Relaxed surfaces of Pb2SrGe2O7 (R-3c)

Miller indices refer to the conventional cell with roughly a = 10.2 Å, c = 40.3 Å. A slab's termination, or an adsorbate's site, needn't be the most stable one. Unless it was free, the lattice is the bulk crystal's, which may come from another functional.

A (0001) slab (12 Ge, 42 O, 12 Pb and 6 Sr atoms), relaxed in r2SCAN with the first 32 atoms held:
72
Lattice="10.2734 0 0 -5.1367 8.897 0 0 0 28.3581" pbc="T T F"
Ge -1.923 3.434 12.352
Ge 3.124 5.515 12.352
Ge -1.201 8.845 12.352
O 3.934 1.673 12.501
O 6.857 2.57 12.501
O 1.693 4.518 12.512
O 4.619 4.654 12.501
O -2.07 5.172 12.512
O 0.377 8.104 12.512
Pb 7.582 0.081 12.633
Pb 1.416 2.29 12.633
Pb 6.412 6.526 12.633
O -0.752 2.929 13.571
O 2.976 6.781 13.571
O -2.224 8.084 13.571
Sr 0 5.931 13.935
Sr 5.137 2.966 14.424
O 7.36 0.813 14.788
O 2.161 2.116 14.788
O 5.889 5.968 14.788
Pb -1.276 2.371 15.725
Pb 3.721 6.607 15.725
Pb -2.445 8.816 15.725
O 4.759 0.793 15.846
O 7.207 3.725 15.846
O 3.444 4.379 15.846
O 0.518 4.243 15.858
O -1.721 6.327 15.858
O 1.203 7.224 15.858
Ge 6.338 0.052 16.006
Ge 2.012 3.382 16.006
Ge 7.06 5.463 16.006
O -0.566 2.455 8.211
O 3.294 7.18 8.211
O -2.728 8.16 8.211
Sr 0 0 8.46
O 4.759 0.952 9.196
O 7.069 3.646 9.196
O 3.581 4.299 9.196
Ge 3.137 0.382 9.336
Ge 8.374 2.526 9.336
Pb 1.201 3.655 9.287
Pb -2.572 6.029 9.287
Ge 3.899 5.989 9.336
Pb 1.371 8.11 9.287
O 7.953 0.825 9.584
O 1.875 1.597 9.584
O 5.582 6.475 9.584
Sr 5.137 2.966 10.602
O -1.017 3.049 10.844
O 3.005 6.491 10.844
O -1.987 8.253 10.844
O 7.124 0.644 17.514
O 2.132 2.406 17.514
O 6.154 5.848 17.514
Sr 0 5.931 17.757
O -0.446 2.422 18.774
O 3.262 7.3 18.774
O -2.816 8.072 18.774
Ge 1.238 2.908 19.022
Ge -3.238 6.371 19.022
Ge 2 8.515 19.022
Pb 3.766 0.787 19.071
Pb 7.709 2.868 19.071
Pb 3.935 5.242 19.071
O 1.555 4.597 19.162
O -1.933 5.251 19.162
O 0.377 7.945 19.162
Sr 0 0 19.898
O 7.865 0.737 20.147
O 1.843 1.717 20.147
O 5.703 6.442 20.147

A (01-12) slab (24 Ge, 84 O, 24 Pb and 12 Sr atoms), relaxed in r2SCAN:
144
Lattice="10.2734 0 0 0 14.6971 0 0 0 33.0764" pbc="T T F"
Pb 2.433 6.217 7.789
Pb 2.704 13.565 7.789
O 3.63 0.742 7.911
O 1.507 8.09 7.911
Ge 4.092 1.73 9.309
Ge 1.045 9.079 9.309
O 5.643 2.477 9.369
O 2.843 3.056 9.377
O 9.767 9.825 9.369
O 2.294 10.405 9.377
O 2.933 5.848 9.88
O 2.203 13.197 9.88
Pb 6.244 4.648 9.953
Pb 9.166 11.997 9.953
O 3.845 0.694 10.706
Ge 3.009 4.245 10.682
O 1.292 8.042 10.706
Ge 2.128 11.594 10.682
O 8.123 4.188 11.104
O 7.287 11.536 11.104
Pb 1.347 0.534 11.153
Pb 3.79 7.883 11.153
Sr 10.143 5.896 11.402
Sr 5.267 13.244 11.402
O 4.541 4.122 11.495
O 0.595 11.471 11.495
O 6.926 0.261 11.607
O 5.724 6.6 11.591
O 8.484 7.61 11.607
O 9.686 13.948 11.591
O 1.667 4.155 11.782
O 3.47 11.504 11.782
Sr 5.26 1.874 12.338
Sr 10.15 9.222 12.338
Ge 8.44 0.189 12.395
Ge 6.97 7.538 12.395
O 9.167 1.842 12.569
O 6.243 9.19 12.569
Ge 8.335 3.423 12.67
Ge 7.075 10.772 12.67
O 3.388 7.193 13.214
O 1.749 14.542 13.214
O 9.491 4.462 13.52
O 0.453 7.103 13.462
O 5.919 11.81 13.52
O 4.683 14.452 13.462
O 6.848 3.284 13.555
O 8.562 10.632 13.555
Pb 1.445 3.318 13.898
Sr 5.039 5.216 13.861
Pb 3.692 10.667 13.898
Sr 0.098 12.565 13.861
O 7.096 6.775 13.991
O 8.315 14.123 13.991
O 3.914 2.866 14.218
Ge 1.99 6.89 14.219
O 1.222 10.214 14.218
Ge 3.147 14.238 14.219
O 2.238 5.248 14.818
O 2.899 12.597 14.818
Pb 8.925 6.12 15.072
Pb 6.485 13.468 15.072
O 3.112 0.538 15.699
O 2.024 7.887 15.699
Ge 3.916 2.142 15.801
Pb 7.546 2.314 15.829
Ge 1.221 9.491 15.801
Pb 7.864 9.663 15.829
O 7.495 4.536 16.216
O 7.915 11.885 16.216
O 4.815 5.479 16.469
O 0.322 12.828 16.469
O 5.459 2.037 16.608
O 9.951 9.385 16.608
O 2.778 2.979 16.86
O 2.358 10.328 16.86
Pb 2.728 5.202 17.247
Pb 2.409 12.55 17.247
Ge 6.357 5.374 17.275
Ge 9.053 12.722 17.275
O 7.161 6.977 17.377
O 8.249 14.326 17.377
Pb 1.349 1.396 18.004
Pb 3.788 8.745 18.004
O 8.035 2.268 18.258
O 7.375 9.616 18.258
Ge 8.283 0.626 18.857
O 6.359 4.65 18.858
Ge 7.127 7.975 18.857
O 9.051 11.999 18.858
O 3.178 0.741 19.085
O 1.959 8.09 19.085
Sr 5.234 2.3 19.216
Pb 8.828 4.198 19.179
Sr 10.176 9.648 19.216
Pb 6.582 11.546 19.179
O 3.426 4.232 19.521
O 1.711 11.581 19.521
O 9.82 0.413 19.614
O 0.783 3.054 19.556
O 5.59 7.761 19.614
O 4.354 10.403 19.556
O 6.886 0.322 19.863
O 8.524 7.671 19.863
Ge 1.938 4.093 20.406
Ge 3.198 11.441 20.406
O 1.107 5.674 20.507
O 4.03 13.023 20.507
Sr 5.013 5.642 20.738
Ge 1.833 7.327 20.681
Sr 0.123 12.991 20.738
Ge 3.304 14.675 20.681
O 8.606 3.361 21.294
O 6.804 10.709 21.294
O 4.549 0.916 21.486
O 3.347 7.255 21.469
O 0.587 8.265 21.486
O 1.79 14.603 21.469
O 5.732 3.394 21.581
O 9.678 10.742 21.581
Sr 0.13 1.62 21.675
Sr 5.006 8.968 21.675
Pb 8.927 6.982 21.924
Pb 6.483 14.33 21.924
O 2.151 3.328 21.972
O 2.986 10.677 21.972
Ge 7.265 3.271 22.394
O 6.429 6.822 22.37
Ge 8.145 10.619 22.394
O 8.981 14.171 22.37
Pb 4.029 2.868 23.124
Pb 1.107 10.216 23.124
O 7.34 1.667 23.196
O 8.07 9.016 23.196
O 7.431 4.46 23.699
O 4.631 5.039 23.708
O 7.979 11.808 23.699
O 0.506 12.388 23.708
Ge 6.181 5.786 23.767
Ge 9.229 13.134 23.767
O 6.644 6.774 25.166
O 8.766 14.123 25.166
Pb 7.84 1.299 25.288
Pb 7.57 8.648 25.288

A (11-20) slab (24 Ge, 84 O, 24 Pb and 12 Sr atoms), relaxed in r2SCAN with the first 60 atoms held:
144
Lattice="14.6971 0 0 -7.1812 16.2806 0 0 0 26.4282" pbc="T T F"
O 4.32 2.736 11.144
O -0.562 5.405 11.144
O -0.308 9.029 11.206
Ge 0.722 10.498 11.202
Ge -4.145 13.923 11.202
O -3.115 15.392 11.206
Ge 0.285 3.879 11.291
Ge 3.473 4.261 11.291
O 7.847 3.029 11.493
O 10.608 5.111 11.493
O 7.814 11.474 11.521
O 3.46 12.947 11.521
Pb 4.248 10.86 11.798
Pb 7.026 13.561 11.798
Pb 12.326 1.546 11.939
Pb 6.129 6.595 11.939
Ge -1.899 8.83 12.013
O -2.73 10.349 12.011
O -0.693 14.072 12.011
Ge -1.525 15.591 12.013
O 1.879 4.07 12.093
O -0.625 2.926 12.462
O 4.383 5.215 12.462
O 0.51 11.345 12.696
O -3.933 13.075 12.696
O 9.261 8.193 12.837
O 2.012 16.227 12.837
Sr 5.928 2.615 13.214
Sr 9.228 4.07 13.214
Sr -2.17 5.526 13.214
Sr 9.686 10.755 13.214
Sr -1.712 12.21 13.214
Sr 1.588 13.666 13.214
O 5.503 0.053 13.592
O -1.745 8.087 13.592
O 11.449 3.205 13.732
O 7.006 4.935 13.732
O 3.132 11.066 13.966
O 8.141 13.355 13.966
O 5.637 12.21 14.335
Ge 9.041 0.69 14.416
O 8.209 2.208 14.417
O 10.246 5.932 14.417
Ge 9.414 7.45 14.416
Pb 1.387 9.686 14.49
Pb -4.81 14.735 14.49
Pb 0.49 2.719 14.63
Pb 3.268 5.421 14.63
O 4.056 3.334 14.907
O -0.298 4.807 14.907
O -3.092 11.169 14.935
O -0.331 13.252 14.935
Ge 4.043 12.019 15.137
Ge 7.23 12.402 15.137
O 10.631 0.888 15.222
Ge 11.661 2.357 15.226
Ge 6.794 5.783 15.226
O 7.824 7.252 15.222
O 8.078 10.876 15.284
O 3.196 13.545 15.284
Sr 5.637 12.21 8.033
O 13.497 0.427 8.288
O 4.958 7.713 8.288
Sr 13.162 2.769 8.397
Sr 5.293 5.371 8.397
O 7.769 11.241 8.53
O 3.505 13.179 8.53
O 6.508 3.12 8.87
O 11.947 5.02 8.87
O 9.228 4.07 9.175
O 4.871 10.429 9.373
O 6.403 13.992 9.373
Pb 5.054 1.504 9.481
Pb -1.296 6.636 9.481
Ge 5.51 8.842 9.506
Ge 5.764 15.579 9.506
Pb -3.081 10.812 9.676
Pb -0.343 13.609 9.676
Pb 1.023 0.427 9.827
O 0.361 2.961 9.799
O 3.397 5.179 9.799
Pb 2.735 7.713 9.827
O 0.058 11.502 9.93
O -3.481 12.919 9.93
Ge 7.654 3.873 9.992
Ge 10.801 4.267 9.992
Ge 8.056 10.538 10.04
Ge 3.218 13.883 10.04
O 11.523 2.652 10.13
O 6.932 5.488 10.13
O 7.19 8.901 10.09
O 4.084 15.52 10.09
O 9.69 9.869 10.362
O 1.584 14.552 10.362
Pb 8.869 0.611 10.719
Pb 9.586 7.529 10.719
O 13.85 0.072 10.889
O 6.45 0.487 10.949
O -2.692 7.653 10.949
O 4.605 8.068 10.889
O 2.313 9.795 11.007
O -5.736 14.625 11.007
O 13.252 1.655 15.421
O 5.203 6.485 15.421
O 2.911 8.212 15.539
O 10.208 8.627 15.48
O 1.066 15.794 15.48
O -6.334 16.208 15.539
Pb -2.07 8.751 15.709
Pb -1.353 15.67 15.709
O 5.932 1.729 16.067
O -2.174 6.412 16.067
O 3.432 0.76 16.338
O 0.326 7.38 16.338
O 0.584 10.792 16.298
O -4.007 13.628 16.298
Ge 4.298 2.397 16.388
Ge -0.54 5.743 16.388
Ge -3.285 12.013 16.436
Ge -0.138 12.408 16.436
O 10.997 3.361 16.498
O 7.458 4.779 16.498
Pb 4.781 8.567 16.602
O 4.119 11.102 16.629
O 7.155 13.319 16.629
Pb 6.493 15.854 16.602
Pb 7.859 2.672 16.752
Pb 10.596 5.468 16.752
Ge 1.752 0.702 16.922
Ge 2.006 7.439 16.922
Pb 8.812 9.645 16.947
Pb 2.461 14.776 16.947
O 1.113 2.289 17.055
O 2.645 5.851 17.055
O -1.712 12.21 17.253
O -4.431 11.261 17.559
O 1.008 13.16 17.559
O 4.011 3.101 17.898
O -0.253 5.039 17.898
Sr 2.223 10.909 18.032
Sr -5.646 13.511 18.032
O 2.558 8.568 18.14
O -5.981 15.853 18.14
Sr 1.879 4.07 18.395

A (10-11) slab (24 Ge, 84 O, 24 Pb and 12 Sr atoms), relaxed in r2SCAN with the first 99 atoms held:
144
Lattice="10.2734 0 0 -5.1367 13.7702 0 0 0 35.5645" pbc="T T F"
Pb 6.552 0.087 12.044
O 1.721 0.276 12.289
Sr 0 2.005 12.313
O 4.016 2.005 12.313
O 1.721 3.734 12.336
O 7.297 6.065 12.287
O 2.161 11.716 12.338
Pb 6.552 3.924 12.581
Pb -1.276 10.855 12.789
O -0.752 13.079 12.87
Ge 3.214 0.607 13.1
Sr 5.137 12.254 13.089
O -1.203 3.928 13.212
O 2.008 9.1 13.261
O -0.377 7.384 13.351
O 2.224 6.346 13.56
Ge 2.012 10.799 13.837
Ge 1.201 7.7 14.041
O -3.067 11.029 14.137
O 6.829 0.685 14.194
Pb -2.445 7.454 14.231
O 9.756 0.725 14.324
O 0.518 11.129 14.646
Pb 2.445 4.4 14.739
O 3.067 0.825 14.832
O 3.444 11.169 14.776
Ge -1.201 4.154 14.929
Ge 8.261 1.055 15.133
O 8.05 5.508 15.41
O 0.377 4.47 15.618
O 8.266 2.754 15.709
O 1.203 7.926 15.757
Ge -3.214 11.247 15.869
Sr 0 13.37 15.88
O -4.384 12.545 16.099
Pb 1.276 0.999 16.18
Pb 3.721 7.93 16.388
O 8.113 0.138 16.631
O -1.721 8.12 16.633
O 2.976 5.789 16.682
Sr 0 9.849 16.657
O 6.258 9.849 16.657
O -1.721 11.578 16.681
Pb 3.721 11.767 16.925
Pb 6.412 4.928 17.133
O 5.889 7.152 17.214
Sr 0 6.327 17.433
Ge 7.06 8.45 17.445
O 3.129 3.173 17.605
O 1.203 11.771 17.556
O 5.514 1.457 17.695
O 2.913 0.419 17.904
Ge 3.124 4.872 18.181
Ge 3.935 1.773 18.385
O 8.203 5.102 18.481
O 3.444 8.528 18.538
Pb 7.582 1.527 18.575
O 0.518 8.568 18.668
O 4.619 5.202 18.99
O 1.693 5.242 19.12
Pb -2.445 12.243 19.083
O -3.067 8.669 19.176
Ge 1.201 11.998 19.273
Ge 2.012 8.898 19.477
O 2.224 13.351 19.754
O -0.377 12.313 19.962
O 3.934 1.999 20.101
O 2.008 10.598 20.053
Ge -1.923 5.32 20.213
Sr 5.137 7.443 20.224
O -0.752 6.618 20.443
Pb -1.276 8.842 20.525
Pb 1.416 2.003 20.732
O 6.857 2.193 20.977
O -1.121 3.922 21.001
Sr 5.137 3.922 21.001
O 6.857 5.651 21.025
O 2.161 7.982 20.975
O -2.976 13.632 21.026
Pb 1.416 5.84 21.269
Pb 3.861 12.771 21.477
O 9.521 1.225 21.558
Sr 5.137 0.4 21.778
Ge 8.35 2.523 21.789
O 3.934 5.844 21.9
O -3.129 11.016 21.949
O 4.759 9.3 22.039
O -2.913 8.262 22.248
Ge -3.124 12.715 22.525
Ge 6.338 9.616 22.729
O 2.07 12.945 22.825
O 1.693 2.601 22.882
Pb 2.691 9.37 22.919
O 4.619 2.641 23.012
O -4.619 13.045 23.334
Pb 7.582 6.316 23.427
O 8.203 2.742 23.52
O -1.693 13.086 23.464
Ge 3.935 6.071 23.617
Pb -2.211 6.019 7.928
O 7.659 3.904 8.177
O 8.295 1.261 8.912
Sr 5.221 4.072 9.132
O -4.766 13.395 9.184
O 2.789 12.305 9.319
O 6.266 6.249 9.448
Ge 8.243 2.909 9.526
Ge 3.861 13.616 9.715
O 3.172 3.148 9.801
O -1.358 6.487 9.931
O 4.354 9.503 10.217
Pb 2.344 10.459 10.243
Pb -3.008 12.881 10.179
O -0.637 3.418 10.373
O 6.808 3.008 10.602
Ge 7.36 6.85 10.696
O -3.005 8.611 10.705
Ge 5.78 9.445 11.22
O -3.83 11.071 11.433
O 9.015 0.083 11.463
Ge 3.22 3.409 11.485
O 4.418 4.758 11.711
Sr -0.029 5.391 11.661
Pb 3.678 7.073 11.71
O 5.25 8.405 12.564
Ge 3.092 2.966 23.879
O 5.612 5.856 24.14
Sr -0.027 1.454 24.24
O 3.04 4.686 24.346
O 3.223 7.52 24.292
O 6.251 9.908 24.416
O 3.005 11.187 24.511
O 5.911 0.583 24.641
Ge 2.146 13.066 24.601
Pb 6.245 2.783 24.708
O 2.932 1.918 25.261
O 3.575 13.758 25.316
Sr 5.121 11.586 25.489
Pb -1.181 13.65 25.526
O 1.23 9.107 25.766
Ge 2.076 10.618 25.937
O 1.169 12.135 25.919
Pb 2.88 7.874 26.54
O 3.443 10.102 26.943
